Relaxed surfaces of SbSeTa8 (P4)

Miller indices refer to the conventional cell with roughly a = 7.6 Å, c = 16.4 Å. A slab's termination, or an adsorbate's site, needn't be the most stable one. Unless it was free, the lattice is the bulk crystal's, which may come from another functional.

A (110) slab (10 Sb, 10 Se and 80 Ta atoms), relaxed in r2SCAN with the first 30 atoms held:
100
Lattice="10.7126 0 0 0 16.3475 0 0 0 25.6794" pbc="T T F"
Ta 3.24 1.546 11.798
Ta 8.563 3.101 11.78
Ta 3.174 4.694 11.823
Ta 8.577 6.33 11.792
Ta 3.163 7.952 11.833
Ta 8.573 9.555 11.771
Ta 3.21 11.111 11.806
Ta 8.634 12.845 11.766
Se 3.273 13.881 11.804
Sb 8.591 16.343 11.779
Ta 6.432 1.546 12.84
Ta 1.043 12.845 12.802
Se 6.438 13.881 12.806
Sb 1.056 16.343 12.844
Ta 1.057 3.101 12.873
Ta 6.456 4.694 12.905
Ta 1.069 6.33 12.859
Ta 6.466 7.952 12.917
Ta 1.048 9.555 12.863
Ta 6.439 11.111 12.869
Ta 4.299 3.101 13.93
Ta 9.613 4.694 13.897
Ta 4.288 6.33 13.944
Ta 9.603 7.952 13.886
Ta 4.308 9.555 13.94
Ta 9.63 11.111 13.933
Ta 9.637 1.546 13.963
Ta 4.314 12.845 14
Se 9.631 13.881 13.996
Sb 4.3 16.343 13.958
Se 0.884 13.222 7.044
Ta 1.244 2.07 7.599
Ta 1.323 10.856 7.74
Ta 1.201 4.854 7.756
Ta 1.161 7.906 7.824
Sb 9.481 0.534 7.868
Se 4.305 13.481 8.409
Ta 4.05 1.917 8.613
Ta 9.754 3.28 8.596
Ta 4.01 4.592 8.557
Ta 4.018 8.101 8.637
Ta 3.964 10.933 8.642
Ta 9.715 6.399 8.661
Ta 9.753 9.569 8.676
Ta 9.765 12.81 8.784
Se 7.435 13.614 9.388
Sb 2 16.339 9.387
Ta 7.618 1.734 9.648
Ta 2.016 12.881 9.601
Ta 7.586 4.731 9.659
Ta 7.585 7.946 9.661
Ta 7.53 10.985 9.707
Ta 2.059 3.172 9.834
Ta 2.166 6.328 9.79
Ta 2.048 9.489 9.883
Se 5.405 0.532 10.497
Ta 10.647 1.512 10.625
Ta 5.324 3.268 10.689
Sb 5.324 6.334 10.717
Ta 5.314 9.492 10.708
Ta 5.379 12.694 10.667
Ta 0.01 14.454 10.677
Ta 10.679 4.752 10.792
Ta 10.66 7.923 10.792
Ta 10.705 11.215 10.766
Ta 7.483 3.099 14.972
Ta 2.176 4.731 14.997
Ta 7.471 6.317 14.997
Ta 2.162 7.942 15.003
Ta 7.501 9.547 14.967
Ta 2.174 11.087 14.964
Ta 2.097 1.519 15.104
Sb 7.467 16.203 15.092
Ta 7.405 13.073 15.167
Se 2.131 13.822 15.342
Ta 5.433 11.209 15.936
Ta 0 3.276 16.016
Ta 5.36 4.691 16.013
Ta 5.38 7.963 15.966
Ta 0.001 9.556 15.999
Ta 10.615 12.528 15.993
Ta 5.358 1.498 16.075
Sb 10.684 6.32 16.17
Ta 4.902 14.485 16.297
Se 0.031 0.647 16.408
Ta 3.276 3.118 16.885
Ta 3.377 6.37 16.925
Ta 3.339 9.559 16.941
Ta 8.459 1.682 17.039
Ta 8.36 4.696 17.09
Ta 8.399 7.946 17.093
Ta 8.449 10.992 17.079
Ta 3.466 12.375 17.176
Se 8.892 13.569 17.588
Sb 3.341 0.36 17.775
Ta 6.346 6.404 17.914
Ta 6.283 9.604 17.947
Ta 6.385 12.904 17.854
Ta 6.367 3.036 18
Sb 6.349 16.273 18.365
